Relaxed structures from a DFT study of an adlayer of atomic Cl on Hf/N-terminated HfN(100)

They can include metastable forms and reference structures, such as a clean host or a free molecule. Learned potentials proposed many of the starting structures, and made any amorphous part.

A slab (Cl9Hf40N40), relaxed in rev-vdW-DF2 with the first 40 atoms held:
89
Lattice="10.1277 0 0 0 10.1277 0 0 0 22.5" pbc="T T F"
N 0.01 0 6
Hf 5.074 0 6
N 3.048 1.013 6
Hf 8.112 1.013 6
Hf 1.023 2.026 6
N 6.087 2.026 6
Hf 4.061 3.038 6
N 9.125 3.038 6
N 2.035 4.051 6
Hf 7.099 4.051 6
Hf 0.01 5.064 6
N 5.074 5.064 6
Hf 3.048 6.077 6
N 8.112 6.077 6
N 1.023 7.089 6
Hf 6.087 7.089 6
N 4.061 8.102 6
Hf 9.125 8.102 6
Hf 2.035 9.115 6
N 7.099 9.115 6
Hf 0.01 0 8.265
N 5.074 0 8.265
Hf 3.048 1.013 8.265
N 8.112 1.013 8.265
N 1.023 2.026 8.265
Hf 6.087 2.026 8.265
N 4.061 3.038 8.265
Hf 9.125 3.038 8.265
Hf 2.035 4.051 8.265
N 7.099 4.051 8.265
N 0.01 5.064 8.265
Hf 5.074 5.064 8.265
N 3.048 6.077 8.265
Hf 8.112 6.077 8.265
Hf 1.023 7.089 8.265
N 6.087 7.089 8.265
Hf 4.061 8.102 8.265
N 9.125 8.102 8.265
N 2.035 9.115 8.265
Hf 7.099 9.115 8.265
Hf 8.114 1.016 10.503
Hf 1.03 2.018 10.502
Hf 4.084 3.04 10.511
Hf 7.097 4.068 10.525
Hf 10.121 5.062 10.506
Hf 3.065 6.079 10.506
Hf 6.089 7.073 10.525
Hf 9.102 8.101 10.511
Hf 2.029 9.122 10.502
Hf 5.072 10.125 10.503
N 0.008 0.002 10.608
N 3.05 1.011 10.608
N 6.096 2.023 10.608
N 9.128 3.035 10.613
N 4.058 8.105 10.613
N 7.09 9.117 10.608
N 2.046 4.051 10.66
N 5.074 5.063 10.676
N 8.112 6.077 10.676
N 1.012 7.09 10.66
N 5.068 -0.001 12.72
N 8.118 1.014 12.72
N 1.042 2.031 12.712
N 4.1 3.014 12.676
N 7.122 4.045 12.698
N 0.031 5.032 12.667
N 3.028 6.109 12.666
N 6.064 7.095 12.698
N 9.086 8.126 12.676
N 2.016 9.11 12.712
Hf 2.064 4.057 12.913
Hf 0.995 7.084 12.913
Hf 3.056 1.016 12.972
Hf 6.101 2.032 12.958
Hf 9.153 3.045 12.95
Hf 4.033 8.096 12.95
Hf 7.085 9.109 12.958
Hf 0.002 10.125 12.972
Hf 5.069 5.066 13.153
Hf 8.117 6.075 13.153
Cl 3.276 4.512 15.086
Cl 9.908 6.628 15.086
Cl 6.593 5.57 15.159
Cl 3.043 1.125 15.294
Cl 6.184 2.21 15.284
Cl 9.496 3.293 15.268
Cl 3.688 7.847 15.268
Cl 7.001 8.93 15.284
Cl 0.014 10.014 15.294

A slab (Cl9Hf40N40), relaxed in rev-vdW-DF2 with the first 40 atoms held:
89
Lattice="10.1277 0 0 0 10.1277 0 0 0 22.5" pbc="T T F"
N 0.01 0 6
Hf 5.074 0 6
N 3.048 1.013 6
Hf 8.112 1.013 6
Hf 1.023 2.026 6
N 6.087 2.026 6
Hf 4.061 3.038 6
N 9.125 3.038 6
N 2.035 4.051 6
Hf 7.099 4.051 6
Hf 0.01 5.064 6
N 5.074 5.064 6
Hf 3.048 6.077 6
N 8.112 6.077 6
N 1.023 7.089 6
Hf 6.087 7.089 6
N 4.061 8.102 6
Hf 9.125 8.102 6
Hf 2.035 9.115 6
N 7.099 9.115 6
Hf 0.01 0 8.265
N 5.074 0 8.265
Hf 3.048 1.013 8.265
N 8.112 1.013 8.265
N 1.023 2.026 8.265
Hf 6.087 2.026 8.265
N 4.061 3.038 8.265
Hf 9.125 3.038 8.265
Hf 2.035 4.051 8.265
N 7.099 4.051 8.265
N 0.01 5.064 8.265
Hf 5.074 5.064 8.265
N 3.048 6.077 8.265
Hf 8.112 6.077 8.265
Hf 1.023 7.089 8.265
N 6.087 7.089 8.265
Hf 4.061 8.102 8.265
N 9.125 8.102 8.265
N 2.035 9.115 8.265
Hf 7.099 9.115 8.265
Hf 5.072 0.002 10.498
Hf 8.112 1.013 10.502
Hf 1.024 2.023 10.498
Hf 4.085 3.04 10.503
Hf 7.105 4.064 10.525
Hf 0.003 5.084 10.521
Hf 3.048 6.077 10.505
Hf 6.094 7.069 10.522
Hf 9.119 8.09 10.525
Hf 2.011 9.114 10.503
N 0.002 0.004 10.603
N 3.048 1.013 10.598
N 6.095 2.022 10.603
N 9.132 3.039 10.617
N 2.043 4.047 10.645
N 4.053 8.106 10.645
N 7.093 9.114 10.617
N 5.078 5.061 10.671
N 8.112 6.077 10.684
N 1.019 7.093 10.67
N 3.048 6.077 12.639
N 8.112 1.012 12.721
N 1.039 2.033 12.712
N 4.099 3.006 12.666
N 7.128 4.038 12.697
N 0.049 5.054 12.697
N 6.048 7.098 12.697
N 9.097 8.116 12.697
N 1.998 9.146 12.666
N 5.057 10.121 12.712
Hf 2.062 4.059 12.895
Hf 4.035 8.095 12.895
Hf 3.048 1.012 12.955
Hf 6.098 2.028 12.953
Hf 9.149 3.043 12.953
Hf 7.075 9.11 12.953
Hf -0.001 10.126 12.953
Hf 5.055 5.049 13.115
Hf 8.113 6.077 13.148
Hf 1.042 7.105 13.116
Cl 3.223 4.448 15.083
Cl 6.498 5.571 15.142
Cl 9.726 6.583 15.143
Cl 2.874 7.706 15.083
Cl 3.049 1.012 15.284
Cl 6.147 2.209 15.279
Cl 9.454 3.24 15.278
Cl 6.77 8.914 15.278
Cl 10.078 9.944 15.279

A slab (Cl9Hf40N40), relaxed in rev-vdW-DF2 with the first 40 atoms held:
89
Lattice="10.1277 0 0 0 10.1277 0 0 0 22.5" pbc="T T F"
N 0.01 0 6
Hf 5.074 0 6
N 3.048 1.013 6
Hf 8.112 1.013 6
Hf 1.023 2.026 6
N 6.087 2.026 6
Hf 4.061 3.038 6
N 9.125 3.038 6
N 2.035 4.051 6
Hf 7.099 4.051 6
Hf 0.01 5.064 6
N 5.074 5.064 6
Hf 3.048 6.077 6
N 8.112 6.077 6
N 1.023 7.089 6
Hf 6.087 7.089 6
N 4.061 8.102 6
Hf 9.125 8.102 6
Hf 2.035 9.115 6
N 7.099 9.115 6
Hf 0.01 0 8.265
N 5.074 0 8.265
Hf 3.048 1.013 8.265
N 8.112 1.013 8.265
N 1.023 2.026 8.265
Hf 6.087 2.026 8.265
N 4.061 3.038 8.265
Hf 9.125 3.038 8.265
Hf 2.035 4.051 8.265
N 7.099 4.051 8.265
N 0.01 5.064 8.265
Hf 5.074 5.064 8.265
N 3.048 6.077 8.265
Hf 8.112 6.077 8.265
Hf 1.023 7.089 8.265
N 6.087 7.089 8.265
Hf 4.061 8.102 8.265
N 9.125 8.102 8.265
N 2.035 9.115 8.265
Hf 7.099 9.115 8.265
Hf 5.067 0.007 10.502
Hf 8.111 1.01 10.504
Hf 1.024 2.029 10.504
Hf 4.068 3.031 10.502
Hf 7.122 4.052 10.511
Hf 0.008 5.08 10.525
Hf 3.032 6.075 10.506
Hf 6.104 7.091 10.506
Hf 9.127 8.086 10.525
Hf 2.013 9.114 10.511
N 0.001 0.002 10.608
N 3.046 1.015 10.608
N 6.088 2.024 10.608
N 9.134 3.036 10.608
N 2.039 4.048 10.613
N 7.096 9.119 10.613
N 5.084 5.063 10.66
N 8.112 6.076 10.676
N 1.023 7.09 10.677
N 4.051 8.103 10.66
N 8.106 1.012 12.72
N 1.029 2.027 12.72
N 4.081 3.044 12.713
N 7.139 4.027 12.677
N 0.033 5.058 12.699
N 3.069 6.044 12.667
N 6.066 7.122 12.667
N 9.102 8.108 12.698
N 1.996 9.139 12.677
N 5.054 10.122 12.713
Hf 5.103 5.07 12.913
Hf 4.032 8.096 12.913
Hf 3.041 1.01 12.973
Hf 6.094 2.028 12.973
Hf 9.139 3.045 12.958
Hf 2.064 4.058 12.951
Hf 7.071 9.108 12.951
Hf 10.124 10.121 12.958
Hf 8.108 6.079 13.152
Hf 1.027 7.088 13.151
Cl 6.312 5.524 15.087
Cl 2.823 7.642 15.086
Cl 9.632 6.583 15.159
Cl 3.055 0.902 15.295
Cl 6.08 2.136 15.295
Cl 9.219 3.223 15.285
Cl 2.404 4.306 15.269
Cl 6.732 8.86 15.269
Cl 10.044 9.944 15.285

A slab (Cl9Hf40N40), relaxed in rev-vdW-DF2 with the first 40 atoms held:
89
Lattice="10.1277 0 0 0 10.1277 0 0 0 22.5" pbc="T T F"
N 0.01 0 6
Hf 5.074 0 6
N 3.048 1.013 6
Hf 8.112 1.013 6
Hf 1.023 2.026 6
N 6.087 2.026 6
Hf 4.061 3.038 6
N 9.125 3.038 6
N 2.035 4.051 6
Hf 7.099 4.051 6
Hf 0.01 5.064 6
N 5.074 5.064 6
Hf 3.048 6.077 6
N 8.112 6.077 6
N 1.023 7.089 6
Hf 6.087 7.089 6
N 4.061 8.102 6
Hf 9.125 8.102 6
Hf 2.035 9.115 6
N 7.099 9.115 6
Hf 0.01 0 8.265
N 5.074 0 8.265
Hf 3.048 1.013 8.265
N 8.112 1.013 8.265
N 1.023 2.026 8.265
Hf 6.087 2.026 8.265
N 4.061 3.038 8.265
Hf 9.125 3.038 8.265
Hf 2.035 4.051 8.265
N 7.099 4.051 8.265
N 0.01 5.064 8.265
Hf 5.074 5.064 8.265
N 3.048 6.077 8.265
Hf 8.112 6.077 8.265
Hf 1.023 7.089 8.265
N 6.087 7.089 8.265
Hf 4.061 8.102 8.265
N 9.125 8.102 8.265
N 2.035 9.115 8.265
Hf 7.099 9.115 8.265
Hf 8.119 1.006 10.509
Hf 1.037 2.032 10.514
Hf 4.05 3.036 10.511
Hf 7.099 4.051 10.505
Hf 0.021 5.067 10.511
Hf 3.034 6.07 10.514
Hf 6.079 7.096 10.509
Hf 9.119 8.104 10.506
Hf 2.035 9.115 10.504
Hf 5.08 10.126 10.506
N 0.014 -0.001 10.611
N 3.054 1.008 10.603
N 6.093 2.024 10.623
N 8.106 6.078 10.623
N 1.017 7.095 10.603
N 4.057 8.103 10.611
N 7.099 9.115 10.612
N 9.131 3.039 10.68
N 2.035 4.051 10.668
N 5.068 5.063 10.681
N 5.085 0.003 12.72
N 8.136 1.018 12.714
N 1.058 2.006 12.678
N 4.074 3.01 12.675
N 7.1 4.051 12.678
N 10.125 5.092 12.675
N 3.014 6.096 12.678
N 6.063 7.084 12.714
N 9.114 8.099 12.72
N 2.036 9.115 12.72
Hf 0.021 0.006 12.976
Hf 3.068 1.02 12.954
Hf 6.115 2.034 12.964
Hf 9.155 3.054 12.954
Hf 5.043 5.049 12.955
Hf 8.084 6.068 12.964
Hf 1.004 7.082 12.953
Hf 4.05 8.096 12.975
Hf 7.1 9.115 12.985
Hf 2.035 4.051 13.172
Cl 0.362 3.502 15.101
Cl 3.707 4.599 15.101
Cl 0.041 0.127 15.298
Cl 3.209 1.24 15.277
Cl 6.605 2.385 15.254
Cl 7.591 5.721 15.254
Cl 0.862 6.859 15.277
Cl 4.031 7.971 15.298
Cl 7.099 9.117 15.303

A slab (Cl10Hf40N40), relaxed in rev-vdW-DF2 with the first 40 atoms held:
90
Lattice="10.1277 0 0 0 10.1277 0 0 0 22.5" pbc="T T F"
N 0.01 0 6
Hf 5.074 0 6
N 3.048 1.013 6
Hf 8.112 1.013 6
Hf 1.023 2.026 6
N 6.087 2.026 6
Hf 4.061 3.038 6
N 9.125 3.038 6
N 2.035 4.051 6
Hf 7.099 4.051 6
Hf 0.01 5.064 6
N 5.074 5.064 6
Hf 3.048 6.077 6
N 8.112 6.077 6
N 1.023 7.089 6
Hf 6.087 7.089 6
N 4.061 8.102 6
Hf 9.125 8.102 6
Hf 2.035 9.115 6
N 7.099 9.115 6
Hf 0.01 0 8.265
N 5.074 0 8.265
Hf 3.048 1.013 8.265
N 8.112 1.013 8.265
N 1.023 2.026 8.265
Hf 6.087 2.026 8.265
N 4.061 3.038 8.265
Hf 9.125 3.038 8.265
Hf 2.035 4.051 8.265
N 7.099 4.051 8.265
N 0.01 5.064 8.265
Hf 5.074 5.064 8.265
N 3.048 6.077 8.265
Hf 8.112 6.077 8.265
Hf 1.023 7.089 8.265
N 6.087 7.089 8.265
Hf 4.061 8.102 8.265
N 9.125 8.102 8.265
N 2.035 9.115 8.265
Hf 7.099 9.115 8.265
Hf 5.073 0 10.531
Hf 8.111 1.013 10.531
Hf 1.022 2.026 10.531
Hf 4.06 3.038 10.531
Hf 7.099 4.051 10.531
Hf 0.009 5.064 10.531
Hf 3.047 6.077 10.531
Hf 6.086 7.09 10.531
Hf 9.124 8.102 10.531
Hf 2.035 9.115 10.531
N 0.009 0 10.646
N 3.047 1.013 10.646
N 6.086 2.026 10.646
N 9.124 3.038 10.646
N 2.035 4.051 10.646
N 5.073 5.064 10.646
N 8.111 6.077 10.646
N 1.022 7.09 10.646
N 4.06 8.102 10.646
N 7.098 9.115 10.646
N 5.072 0 12.659
N 8.111 1.013 12.659
N 1.021 2.026 12.658
N 4.06 3.039 12.658
N 7.098 4.051 12.659
N 0.009 5.064 12.659
N 3.047 6.077 12.659
N 6.085 7.09 12.659
N 9.123 8.102 12.658
N 2.034 9.115 12.659
Hf 0.008 0 13.074
Hf 3.047 1.013 13.073
Hf 6.085 2.026 13.073
Hf 9.123 3.039 13.073
Hf 2.034 4.051 13.073
Hf 5.072 5.064 13.073
Hf 8.111 6.077 13.073
Hf 1.022 7.089 13.072
Hf 4.06 8.102 13.073
Hf 7.098 9.115 13.073
Cl 1.528 0.507 15.097
Cl 4.566 1.52 15.097
Cl 7.604 2.532 15.097
Cl 0.514 3.544 15.097
Cl 3.552 4.557 15.097
Cl 6.591 5.57 15.097
Cl 9.63 6.583 15.096
Cl 2.539 7.596 15.096
Cl 5.578 8.608 15.097
Cl 8.616 9.621 15.097

A slab (Cl10Hf40N40), relaxed in rev-vdW-DF2 with the first 40 atoms held:
90
Lattice="10.1277 0 0 0 10.1277 0 0 0 22.5" pbc="T T F"
N 0.01 0 6
Hf 5.074 0 6
N 3.048 1.013 6
Hf 8.112 1.013 6
Hf 1.023 2.026 6
N 6.087 2.026 6
Hf 4.061 3.038 6
N 9.125 3.038 6
N 2.035 4.051 6
Hf 7.099 4.051 6
Hf 0.01 5.064 6
N 5.074 5.064 6
Hf 3.048 6.077 6
N 8.112 6.077 6
N 1.023 7.089 6
Hf 6.087 7.089 6
N 4.061 8.102 6
Hf 9.125 8.102 6
Hf 2.035 9.115 6
N 7.099 9.115 6
Hf 0.01 0 8.265
N 5.074 0 8.265
Hf 3.048 1.013 8.265
N 8.112 1.013 8.265
N 1.023 2.026 8.265
Hf 6.087 2.026 8.265
N 4.061 3.038 8.265
Hf 9.125 3.038 8.265
Hf 2.035 4.051 8.265
N 7.099 4.051 8.265
N 0.01 5.064 8.265
Hf 5.074 5.064 8.265
N 3.048 6.077 8.265
Hf 8.112 6.077 8.265
Hf 1.023 7.089 8.265
N 6.087 7.089 8.265
Hf 4.061 8.102 8.265
N 9.125 8.102 8.265
N 2.035 9.115 8.265
Hf 7.099 9.115 8.265
Hf 5.074 0 10.515
Hf 8.112 1.013 10.515
Hf 1.023 2.026 10.515
Hf 4.061 3.038 10.515
Hf 7.099 4.051 10.515
Hf 0.01 5.064 10.515
Hf 3.048 6.077 10.515
Hf 6.087 7.09 10.515
Hf 9.125 8.102 10.515
Hf 2.036 9.115 10.515
N 0.01 0 10.607
N 3.049 1.013 10.607
N 6.087 2.026 10.607
N 9.125 3.039 10.607
N 2.036 4.051 10.607
N 5.074 5.064 10.607
N 8.112 6.077 10.607
N 1.023 7.09 10.607
N 4.061 8.102 10.607
N 7.1 9.115 10.607
N 5.074 0 12.713
N 8.113 1.013 12.713
N 1.023 2.026 12.713
N 4.061 3.039 12.713
N 7.1 4.051 12.713
N 0.01 5.064 12.713
N 3.048 6.077 12.713
N 6.087 7.09 12.713
N 9.125 8.102 12.713
N 2.036 9.115 12.713
Hf 0.01 0 13.01
Hf 3.049 1.013 13.01
Hf 6.087 2.025 13.01
Hf 9.125 3.038 13.01
Hf 2.036 4.051 13.01
Hf 5.074 5.064 13.01
Hf 8.112 6.077 13.01
Hf 1.023 7.09 13.01
Hf 4.061 8.102 13.01
Hf 7.1 9.115 13.01
Cl 0.011 0.001 15.312
Cl 3.049 1.014 15.312
Cl 6.088 2.026 15.312
Cl 9.126 3.039 15.312
Cl 2.037 4.052 15.312
Cl 5.076 5.065 15.312
Cl 8.114 6.078 15.312
Cl 1.024 7.091 15.312
Cl 4.062 8.103 15.312
Cl 7.1 9.116 15.312

A slab (Cl10Hf40N40), relaxed in rev-vdW-DF2 with the first 40 atoms held:
90
Lattice="10.1277 0 0 0 10.1277 0 0 0 22.5" pbc="T T F"
N 0.01 0 6
Hf 5.074 0 6
N 3.048 1.013 6
Hf 8.112 1.013 6
Hf 1.023 2.026 6
N 6.087 2.026 6
Hf 4.061 3.038 6
N 9.125 3.038 6
N 2.035 4.051 6
Hf 7.099 4.051 6
Hf 0.01 5.064 6
N 5.074 5.064 6
Hf 3.048 6.077 6
N 8.112 6.077 6
N 1.023 7.089 6
Hf 6.087 7.089 6
N 4.061 8.102 6
Hf 9.125 8.102 6
Hf 2.035 9.115 6
N 7.099 9.115 6
Hf 0.01 0 8.265
N 5.074 0 8.265
Hf 3.048 1.013 8.265
N 8.112 1.013 8.265
N 1.023 2.026 8.265
Hf 6.087 2.026 8.265
N 4.061 3.038 8.265
Hf 9.125 3.038 8.265
Hf 2.035 4.051 8.265
N 7.099 4.051 8.265
N 0.01 5.064 8.265
Hf 5.074 5.064 8.265
N 3.048 6.077 8.265
Hf 8.112 6.077 8.265
Hf 1.023 7.089 8.265
N 6.087 7.089 8.265
Hf 4.061 8.102 8.265
N 9.125 8.102 8.265
N 2.035 9.115 8.265
Hf 7.099 9.115 8.265
Hf 8.112 1.013 10.494
Hf 1.041 2.027 10.511
Hf 4.062 3.044 10.522
Hf 7.105 4.075 10.519
Hf 0.031 5.066 10.538
Hf 3.048 6.077 10.541
Hf 6.065 7.088 10.538
Hf 9.119 8.079 10.519
Hf 2.034 9.109 10.522
Hf 5.056 10.126 10.511
N 3.048 1.013 10.641
N 6.093 2.031 10.594
N 9.13 3.039 10.6
N 7.095 9.114 10.6
N 0.003 10.122 10.594
N 2.047 4.044 10.665
N 5.079 5.064 10.655
N 8.112 6.077 10.672
N 1.017 7.089 10.655
N 4.049 8.109 10.666
N 5.105 0.022 12.652
N 8.112 1.013 12.711
N 0.991 2.002 12.651
N 4.087 3.013 12.678
N 7.128 4.04 12.68
N 0.073 5.026 12.718
N 3.048 6.076 12.657
N 6.023 7.127 12.718
N 9.097 8.114 12.68
N 2.01 9.141 12.678
Hf 6.107 2.032 12.931
Hf 9.159 3.042 12.936
Hf 7.065 9.111 12.936
Hf 10.117 10.121 12.931
Hf 3.048 1.013 13.118
Hf 2.146 4.003 13.116
Hf 5.114 5.097 13.11
Hf 0.983 7.057 13.11
Hf 3.95 8.15 13.117
Hf 8.112 6.077 13.152
Cl 2.262 2.321 15.11
Cl 3.729 4.769 15.124
Cl 6.639 5.583 15.134
Cl 9.588 6.572 15.134
Cl 2.372 7.384 15.123
Cl 3.832 9.837 15.111
Cl 6.004 2.188 15.261
Cl 9.217 3.212 15.273
Cl 7.006 8.942 15.272
Cl 0.093 9.966 15.261

A slab (Cl11Hf40N40), relaxed in rev-vdW-DF2 with the first 40 atoms held:
91
Lattice="10.1277 0 0 0 10.1277 0 0 0 22.5" pbc="T T F"
N 0.01 0 6
Hf 5.074 0 6
N 3.048 1.013 6
Hf 8.112 1.013 6
Hf 1.023 2.026 6
N 6.087 2.026 6
Hf 4.061 3.038 6
N 9.125 3.038 6
N 2.035 4.051 6
Hf 7.099 4.051 6
Hf 0.01 5.064 6
N 5.074 5.064 6
Hf 3.048 6.077 6
N 8.112 6.077 6
N 1.023 7.089 6
Hf 6.087 7.089 6
N 4.061 8.102 6
Hf 9.125 8.102 6
Hf 2.035 9.115 6
N 7.099 9.115 6
Hf 0.01 0 8.265
N 5.074 0 8.265
Hf 3.048 1.013 8.265
N 8.112 1.013 8.265
N 1.023 2.026 8.265
Hf 6.087 2.026 8.265
N 4.061 3.038 8.265
Hf 9.125 3.038 8.265
Hf 2.035 4.051 8.265
N 7.099 4.051 8.265
N 0.01 5.064 8.265
Hf 5.074 5.064 8.265
N 3.048 6.077 8.265
Hf 8.112 6.077 8.265
Hf 1.023 7.089 8.265
N 6.087 7.089 8.265
Hf 4.061 8.102 8.265
N 9.125 8.102 8.265
N 2.035 9.115 8.265
Hf 7.099 9.115 8.265
Hf 5.071 0.009 10.545
Hf 8.1 1.041 10.531
Hf 1.04 2.036 10.51
Hf 0.01 5.063 10.53
Hf 3.049 6.084 10.545
Hf 6.057 7.073 10.537
Hf 9.11 8.092 10.511
Hf 2.045 9.099 10.521
N 3.057 1.014 10.596
N 6.09 2.018 10.559
Hf 4.097 3.043 10.554
N 9.139 3.042 10.632
Hf 7.093 4.029 10.565
N 1.006 7.092 10.637
N 4.056 8.106 10.598
N 7.088 9.119 10.626
N 0.008 10.126 10.584
N 2.049 4.055 10.652
N 5.075 5.062 10.662
N 8.102 6.067 10.657
N 5.058 0.003 12.72
N 8.164 1.029 12.656
N 1.055 1.986 12.665
N 4.094 3.01 12.727
N 7.09 3.983 12.697
N 0.016 5.062 12.677
N 3.037 6.118 12.666
N 6.066 7.111 12.696
N 9.073 8.137 12.679
N 2.012 9.136 12.652
Hf 0.008 0.001 12.937
Hf 3.08 1.017 12.929
Hf 7.049 9.095 12.902
Hf 9.255 3.051 13.063
Hf 2.115 4.094 13.12
Hf 5.095 5.05 13.14
Hf 8.065 6.056 13.117
Hf 0.914 7.084 13.074
Hf 3.934 8.082 13.28
Hf 6.255 1.994 13.486
Cl 0.843 3.527 15.124
Cl 3.54 4.809 15.11
Cl 6.623 5.48 15.115
Cl 9.41 6.586 15.122
Cl 2.075 7.599 15.124
Cl 7.003 10.021 15.128
Cl 2.969 0.63 15.228
Cl 8.179 2.712 15.175
Cl 10.08 10.083 15.263
Cl 4.932 7.96 15.414
Cl 5.31 2.477 15.593

A slab (Cl11Hf40N40), relaxed in rev-vdW-DF2 with the first 40 atoms held:
91
Lattice="10.1277 0 0 0 10.1277 0 0 0 22.5" pbc="T T F"
N 0.01 0 6
Hf 5.074 0 6
N 3.048 1.013 6
Hf 8.112 1.013 6
Hf 1.023 2.026 6
N 6.087 2.026 6
Hf 4.061 3.038 6
N 9.125 3.038 6
N 2.035 4.051 6
Hf 7.099 4.051 6
Hf 0.01 5.064 6
N 5.074 5.064 6
Hf 3.048 6.077 6
N 8.112 6.077 6
N 1.023 7.089 6
Hf 6.087 7.089 6
N 4.061 8.102 6
Hf 9.125 8.102 6
Hf 2.035 9.115 6
N 7.099 9.115 6
Hf 0.01 0 8.265
N 5.074 0 8.265
Hf 3.048 1.013 8.265
N 8.112 1.013 8.265
N 1.023 2.026 8.265
Hf 6.087 2.026 8.265
N 4.061 3.038 8.265
Hf 9.125 3.038 8.265
Hf 2.035 4.051 8.265
N 7.099 4.051 8.265
N 0.01 5.064 8.265
Hf 5.074 5.064 8.265
N 3.048 6.077 8.265
Hf 8.112 6.077 8.265
Hf 1.023 7.089 8.265
N 6.087 7.089 8.265
Hf 4.061 8.102 8.265
N 9.125 8.102 8.265
N 2.035 9.115 8.265
Hf 7.099 9.115 8.265
Hf 8.121 0.997 10.521
Hf 1.02 2.035 10.545
Hf 4.049 3.066 10.531
Hf 7.117 4.062 10.51
Hf 6.086 7.089 10.53
Hf 9.126 8.109 10.545
Hf 2.006 9.099 10.538
Hf 5.059 10.118 10.511
N 0.005 0.004 10.6
N 3.037 1.017 10.626
N 6.085 2.024 10.584
N 9.134 3.04 10.596
N 2.039 4.043 10.559
Hf 0.046 5.068 10.554
N 5.088 5.067 10.632
Hf 3.042 6.055 10.565
N 7.083 9.118 10.637
N 8.126 6.08 10.653
N 1.024 7.087 10.662
N 4.051 8.093 10.657
N 5.022 0.035 12.679
N 8.089 1.034 12.652
N 1.008 2.03 12.72
N 4.113 3.054 12.656
N 7.132 4.011 12.665
N 0.043 5.036 12.727
N 3.039 6.01 12.697
N 6.092 7.088 12.677
N 9.114 8.144 12.666
N 2.016 9.136 12.695
Hf 2.998 0.995 12.903
Hf 6.085 2.027 12.938
Hf 9.157 3.044 12.93
Hf 5.205 5.077 13.063
Hf 8.191 6.12 13.12
Hf 1.044 7.075 13.14
Hf 4.013 8.081 13.118
Hf 6.99 9.109 13.076
Hf 10.011 10.107 13.276
Hf 2.204 4.02 13.487
Cl 2.952 1.924 15.128
Cl 6.92 5.554 15.124
Cl 9.616 6.835 15.11
Cl 2.571 7.508 15.115
Cl 5.36 8.611 15.122
Cl 8.153 9.628 15.123
Cl 9.043 2.663 15.229
Cl 4.129 4.739 15.175
Cl 6.029 1.978 15.263
Cl 0.882 9.991 15.41
Cl 1.26 4.506 15.594

A slab (Cl11Hf40N40), relaxed in rev-vdW-DF2 with the first 40 atoms held:
91
Lattice="10.1277 0 0 0 10.1277 0 0 0 22.5" pbc="T T F"
N 0.01 0 6
Hf 5.074 0 6
N 3.048 1.013 6
Hf 8.112 1.013 6
Hf 1.023 2.026 6
N 6.087 2.026 6
Hf 4.061 3.038 6
N 9.125 3.038 6
N 2.035 4.051 6
Hf 7.099 4.051 6
Hf 0.01 5.064 6
N 5.074 5.064 6
Hf 3.048 6.077 6
N 8.112 6.077 6
N 1.023 7.089 6
Hf 6.087 7.089 6
N 4.061 8.102 6
Hf 9.125 8.102 6
Hf 2.035 9.115 6
N 7.099 9.115 6
Hf 0.01 0 8.265
N 5.074 0 8.265
Hf 3.048 1.013 8.265
N 8.112 1.013 8.265
N 1.023 2.026 8.265
Hf 6.087 2.026 8.265
N 4.061 3.038 8.265
Hf 9.125 3.038 8.265
Hf 2.035 4.051 8.265
N 7.099 4.051 8.265
N 0.01 5.064 8.265
Hf 5.074 5.064 8.265
N 3.048 6.077 8.265
Hf 8.112 6.077 8.265
Hf 1.023 7.089 8.265
N 6.087 7.089 8.265
Hf 4.061 8.102 8.265
N 9.125 8.102 8.265
N 2.035 9.115 8.265
Hf 7.099 9.115 8.265
Hf 8.109 1.041 10.54
Hf 1.026 2.042 10.507
Hf 0 5.06 10.533
Hf 3.074 6.044 10.548
Hf 9.105 8.099 10.514
Hf 2.04 9.106 10.496
Hf 5.091 10.124 10.519
N 0.008 0.003 10.585
N 3.053 1.006 10.589
N 6.085 2.023 10.649
Hf 4.072 3.053 10.558
N 2.034 4.051 10.638
Hf 7.072 4.067 10.577
N 5.071 5.061 10.563
N 1.028 7.085 10.598
Hf 6.084 7.065 10.553
N 4.061 8.094 10.6
N 9.121 3.052 10.659
N 8.109 6.079 10.65
N 7.107 9.121 10.655
N 1.054 1.98 12.634
N 9.167 8.116 12.647
N 8.151 1.083 12.719
N 4.028 3.011 12.701
N 7.042 4.068 12.698
N 0.024 5.08 12.682
N 3.071 6.078 12.713
N 6.067 7.089 12.725
N 2.023 9.108 12.683
N 5.05 10.108 12.669
Hf 0.02 0.025 12.928
Hf 1.018 7.099 12.946
Hf 3.046 0.985 12.952
Hf 4.069 8.081 12.957
Hf 6.1 1.95 13.108
Hf 9.132 3.139 13.132
Hf 2.002 3.997 13.132
Hf 7.136 9.092 13.134
Hf 8.078 6.114 13.158
Hf 5.027 4.975 13.509
Cl 6.594 0.333 15.118
Cl 0.582 3.121 15.093
Cl 8.395 4.68 15.128
Cl 7.879 7.764 15.103
Cl 5.733 3.087 15.197
Cl 3.099 4.583 15.213
Cl 10.055 0.015 15.26
Cl 3.103 1.221 15.266
Cl 0.849 6.909 15.263
Cl 3.833 8.358 15.25
Cl 5.647 5.987 15.571
